Relaxed structures: F-43m AlSb(110) on Cmc21 Mg2PN3(100)

4 cells of AlSb(110) on 4 of Mg2PN3(100), with [1-1-2] along [01-1]; the film is strained by +1.4% and −3.1% in the plane and +0.9% along its normal. The learned potential PET-MAD placed the film on the substrate, for up to three pairs of terminations. DFT then relaxed up to 6 Å on each side of the interface, with the rest of the substrate held and the rest of the film rigid, and the same atoms of each slab alone.

The interface (44 Al, 64 Mg, 96 N, 32 P and 44 Sb atoms), relaxed in r2SCAN+rVV10:
280
Lattice="4.6866 5.6369 0 -9.3732 11.2738 0 0 0 56" pbc="T T F"
Mg 0.037 3.744 7.068
Mg -2.306 7.534 7.067
Mg 2.381 7.534 7.067
Mg -4.649 9.381 7.068
Mg 0.037 9.381 7.068
Mg -6.992 13.171 7.067
Mg -2.306 13.171 7.067
Mg -4.649 15.018 7.068
N -0.215 1.73 7.171
N -2.558 3.909 7.172
N 2.129 3.909 7.172
N -4.902 7.367 7.171
N -0.215 7.367 7.171
N -7.244 9.546 7.172
N -2.558 9.546 7.172
N -4.902 13.004 7.171
P 0.104 0.933 8.538
P -2.24 4.706 8.54
P 2.447 4.706 8.54
P -4.583 6.57 8.538
P 0.104 6.57 8.538
P -6.926 10.343 8.54
P -2.24 10.343 8.54
P -4.583 12.207 8.538
N -0.573 5.025 8.563
N 4.113 5.025 8.563
N -2.916 6.251 8.562
N 1.771 6.251 8.562
N -5.26 10.662 8.563
N -0.573 10.662 8.563
N -7.603 11.888 8.562
N -2.916 11.888 8.562
N -0.231 1.713 9.927
N -2.575 3.925 9.928
N 2.111 3.925 9.928
N -4.918 7.35 9.927
N -0.231 7.35 9.927
N -7.262 9.562 9.928
N -2.575 9.562 9.928
N -4.917 12.987 9.927
Mg -0.009 3.761 10.154
Mg -2.352 7.513 10.156
Mg 2.335 7.513 10.156
Mg -4.696 9.398 10.154
Mg -0.009 9.398 10.154
Mg -7.039 13.15 10.156
Mg -2.352 13.15 10.156
Mg -4.696 15.035 10.154
Mg -0.007 0.936 11.829
Mg -2.35 4.701 11.829
Mg 2.336 4.701 11.829
Mg -4.694 6.573 11.829
Mg -0.007 6.573 11.829
Mg -7.037 10.338 11.829
Mg -2.35 10.338 11.829
Mg -4.694 12.21 11.829
N -0.237 4.527 12.052
N -2.58 6.746 12.052
N 2.107 6.747 12.052
N -4.923 10.164 12.052
N -0.237 10.164 12.052
N -7.266 12.383 12.052
N -2.58 12.383 12.052
N -4.923 15.801 12.052
N -0.58 2.199 13.415
N 1.763 3.438 13.415
P 0.101 3.732 13.415
P -2.243 7.542 13.415
P 2.444 7.542 13.415
N -5.267 7.836 13.415
N -0.58 7.836 13.415
N -2.923 9.075 13.415
N 1.763 9.075 13.415
P -4.586 9.368 13.415
P 0.101 9.368 13.415
P -6.929 13.179 13.415
P -2.243 13.179 13.415
N -5.267 13.472 13.415
N -2.923 14.712 13.415
P -4.586 15.005 13.415
N -0.237 4.527 14.777
N -2.58 6.746 14.777
N 2.107 6.747 14.777
N -4.923 10.164 14.777
N -0.237 10.164 14.777
N -7.266 12.383 14.777
N -2.58 12.383 14.777
N -4.923 15.801 14.777
Mg -0.007 0.936 15
Mg -2.35 4.701 15
Mg 2.336 4.701 15
Mg -4.694 6.573 15
Mg -0.007 6.573 15
Mg -7.037 10.338 15
Mg -2.35 10.338 15
Mg -4.694 12.21 15
Mg -0.007 3.755 16.679
Mg -2.35 7.519 16.679
Mg 2.336 7.519 16.679
Mg -4.694 9.392 16.679
Mg -0.007 9.392 16.679
Mg -7.037 13.156 16.679
Mg -2.35 13.156 16.679
Mg -4.694 15.029 16.679
N -0.237 1.709 16.901
N -2.58 3.928 16.901
N 2.107 3.928 16.901
N -4.923 7.346 16.901
N -0.237 7.346 16.901
N -7.266 9.565 16.901
N -2.58 9.565 16.901
N -4.923 12.983 16.901
P 0.101 0.913 18.264
P -2.243 4.724 18.264
P 2.444 4.724 18.264
N -0.58 5.017 18.264
N 4.107 5.017 18.264
N -2.923 6.257 18.264
N 1.763 6.257 18.264
P -4.586 6.55 18.264
P 0.101 6.55 18.264
P -6.929 10.361 18.264
P -2.243 10.361 18.264
N -5.267 10.654 18.264
N -0.58 10.654 18.264
N -7.61 11.894 18.264
N -2.923 11.894 18.264
P -4.586 12.187 18.264
N -0.237 1.709 19.627
N -2.58 3.928 19.627
N 2.107 3.928 19.627
N -4.923 7.346 19.627
N -0.237 7.346 19.627
N -7.266 9.565 19.627
N -2.58 9.565 19.627
N -4.923 12.983 19.627
Mg -2.328 7.537 19.782
Mg 2.337 7.526 19.832
Mg -4.696 9.381 19.816
Mg -4.684 15.007 19.787
Mg -0.019 3.766 19.881
Mg -0.016 9.405 19.899
Mg -2.364 13.146 19.879
Mg -7.057 13.153 19.883
Mg 2.346 4.715 21.541
Mg -4.625 6.581 21.52
Mg -0.027 6.591 21.525
Mg -7.048 10.336 21.518
Mg -2.378 10.33 21.541
Mg -0.049 0.919 21.557
Mg -2.357 4.7 21.596
N -2.523 6.762 21.596
Mg -4.733 12.207 21.554
N -4.903 15.748 21.624
N 2.14 6.786 21.72
N -4.948 10.158 21.654
N -0.217 4.556 21.844
N -2.649 12.357 21.81
N -0.262 10.192 21.917
N -7.282 12.379 21.873
P -2.331 7.483 23.032
N -2.972 9.047 23.048
P -4.638 9.398 23.044
P -4.572 15.058 23.04
N -0.576 2.232 23.136
P 2.434 7.523 23.14
N -5.292 7.85 23.054
N -0.636 7.782 23.144
P -2.234 13.207 23.108
N -2.919 14.716 23.118
N 1.794 3.462 23.206
P 0.132 3.732 23.188
N 1.741 9.063 23.204
P 0.07 9.289 23.229
P -6.894 13.214 23.2
N -5.248 13.503 23.163
N -2.842 6.58 24.21
N -4.868 16.004 24.26
N 2.098 6.668 24.433
N -4.969 10.258 24.355
N -0.185 4.524 24.605
Mg -4.8 6.459 24.599
N -2.431 12.392 24.561
Mg -0.093 1.004 24.7
Mg 0.089 6.58 24.656
N -0.294 9.943 24.729
Mg -2.708 10.231 24.697
N -7.188 12.454 24.661
Mg -2.371 4.738 24.82
Mg 2.539 4.728 24.752
Mg -7.114 10.307 24.757
Mg -4.738 12.24 24.762
Al -7.039 13.159 26.45
Al -0.02 4.331 26.532
Al -0.547 9.109 26.463
Al -2.477 12.774 26.485
Sb -4.381 14.567 26.787
Sb -1.371 6.507 27.111
Sb -0.265 1.889 27.189
Sb -2.63 10.348 27.359
Sb 1.84 4.884 28.744
Sb -5.38 7.75 28.661
Sb 0.866 9.224 28.782
Sb -6.401 11.894 28.81
Al -3.203 6.162 28.968
Al 2.731 7.348 29.175
Al -4.437 10.158 29.176
Al -5.521 14.402 29.158
Al 0.37 4.672 31.026
Al -0.719 8.875 31.015
Al -1.951 13.034 31.047
Sb -1.694 6.408 31.133
Al -7.832 11.661 31.081
Sb -0.446 2.148 31.242
Sb -2.822 10.536 31.207
Sb -3.961 14.789 31.21
Sb 1.819 4.946 33.32
Al -3.166 6.034 33.32
Al 2.692 7.443 33.32
Sb -5.21 7.764 33.32
Sb 0.648 9.173 33.32
Al -4.338 10.261 33.32
Sb -6.382 11.992 33.32
Al -5.509 14.489 33.32
Sb -0.524 2.127 35.52
Al 0.349 4.625 35.519
Sb -1.696 6.355 35.52
Al -0.823 8.852 35.519
Sb -2.867 10.582 35.52
Al -7.853 11.671 35.519
Al -1.994 13.08 35.519
Sb -4.039 14.81 35.52
Sb 1.819 4.946 37.719
Al -3.166 6.034 37.719
Al 2.692 7.443 37.719
Sb -5.21 7.764 37.719
Sb 0.648 9.173 37.719
Al -4.338 10.261 37.719
Sb -6.382 11.992 37.719
Al -5.509 14.489 37.719
Sb -0.524 2.127 39.918
Al 0.349 4.625 39.918
Sb -1.696 6.355 39.918
Al -0.823 8.852 39.918
Sb -2.867 10.582 39.918
Al -7.853 11.671 39.918
Al -1.994 13.08 39.918
Sb -4.039 14.81 39.918
Sb 1.819 4.946 42.118
Al -3.166 6.034 42.117
Al 2.692 7.443 42.117
Sb -5.21 7.764 42.118
Sb 0.648 9.173 42.118
Al -4.338 10.261 42.117
Sb -6.382 11.992 42.118
Al -5.509 14.489 42.117
Sb -0.553 2.124 44.34
Al 0.328 4.625 44.29
Sb -1.725 6.351 44.34
Al -0.844 8.852 44.29
Sb -2.897 10.579 44.34
Al -7.874 11.671 44.29
Al -2.015 13.08 44.29
Sb -4.068 14.807 44.34
Sb 1.831 4.951 46.467
Sb -5.199 7.769 46.467
Sb 0.659 9.178 46.467
Sb -6.371 11.997 46.467
Al -3.142 6.043 46.613
Al 2.717 7.453 46.613
Al -4.313 10.271 46.613
Al -5.485 14.499 46.613
Al -0.118 4.482 48.169
Al -1.29 8.71 48.169
Al -8.32 11.528 48.169
Al -2.461 12.937 48.169
Sb -0.725 2.049 48.97
Sb -1.897 6.277 48.97
Sb -3.068 10.505 48.97
Sb -4.24 14.732 48.97

The strained slab of F-43m AlSb(110) alone (44 Al and 44 Sb atoms), relaxed in r2SCAN+rVV10:
88
Lattice="4.6866 5.6369 0 -9.3732 11.2738 0 0 0 35.84" pbc="T T F"
Sb -0.721 2.04 6.659
Sb -1.892 6.267 6.659
Sb -3.064 10.495 6.659
Sb -4.235 14.723 6.659
Al -0.096 4.477 7.448
Al -1.268 8.704 7.448
Al -8.298 11.523 7.448
Al -2.44 12.932 7.449
Al -3.123 6.03 9.029
Al 2.735 7.439 9.029
Al -4.295 10.258 9.03
Al -5.466 14.485 9.029
Sb 1.847 4.936 9.163
Sb -5.182 7.755 9.163
Sb 0.676 9.164 9.163
Sb -6.354 11.983 9.163
Sb -0.541 2.112 11.296
Al 0.345 4.615 11.348
Sb -1.713 6.34 11.296
Al -0.827 8.843 11.348
Sb -2.884 10.568 11.296
Al -7.857 11.661 11.348
Al -1.999 13.07 11.348
Sb -4.056 14.795 11.296
Sb 1.828 4.935 13.521
Al -3.157 6.023 13.521
Al 2.701 7.432 13.521
Sb -5.201 7.753 13.521
Sb 0.657 9.163 13.521
Al -4.329 10.251 13.521
Sb -6.373 11.981 13.521
Al -5.5 14.478 13.521
Sb -0.515 2.116 15.72
Al 0.358 4.614 15.72
Sb -1.687 6.344 15.72
Al -0.814 8.842 15.72
Sb -2.858 10.572 15.72
Al -7.844 11.66 15.72
Al -1.986 13.069 15.72
Sb -4.03 14.8 15.72
Sb 1.828 4.935 17.919
Al -3.157 6.023 17.919
Al 2.701 7.432 17.919
Sb -5.201 7.753 17.919
Sb 0.657 9.163 17.919
Al -4.329 10.251 17.919
Sb -6.373 11.981 17.919
Al -5.5 14.478 17.919
Sb -0.515 2.116 20.119
Al 0.358 4.614 20.118
Sb -1.687 6.344 20.119
Al -0.814 8.842 20.118
Sb -2.858 10.572 20.119
Al -7.844 11.66 20.118
Al -1.986 13.069 20.118
Sb -4.03 14.8 20.119
Sb 1.828 4.935 22.318
Al -3.157 6.023 22.318
Al 2.701 7.432 22.318
Sb -5.201 7.753 22.318
Sb 0.657 9.163 22.318
Al -4.329 10.251 22.318
Sb -6.373 11.981 22.318
Al -5.5 14.478 22.318
Sb -0.545 2.113 24.54
Al 0.337 4.614 24.49
Sb -1.716 6.341 24.54
Al -0.835 8.842 24.49
Sb -2.888 10.569 24.54
Al -7.865 11.66 24.49
Al -2.007 13.069 24.49
Sb -4.059 14.796 24.54
Sb 1.84 4.94 26.668
Sb -5.19 7.758 26.668
Sb 0.668 9.168 26.668
Sb -6.362 11.986 26.668
Al -3.133 6.033 26.814
Al 2.725 7.442 26.814
Al -4.304 10.26 26.814
Al -5.476 14.488 26.814
Al -0.109 4.471 28.369
Al -1.281 8.699 28.369
Al -8.311 11.517 28.369
Al -2.452 12.926 28.369
Sb -0.716 2.039 29.17
Sb -1.888 6.266 29.17
Sb -3.059 10.494 29.17
Sb -4.231 14.722 29.17
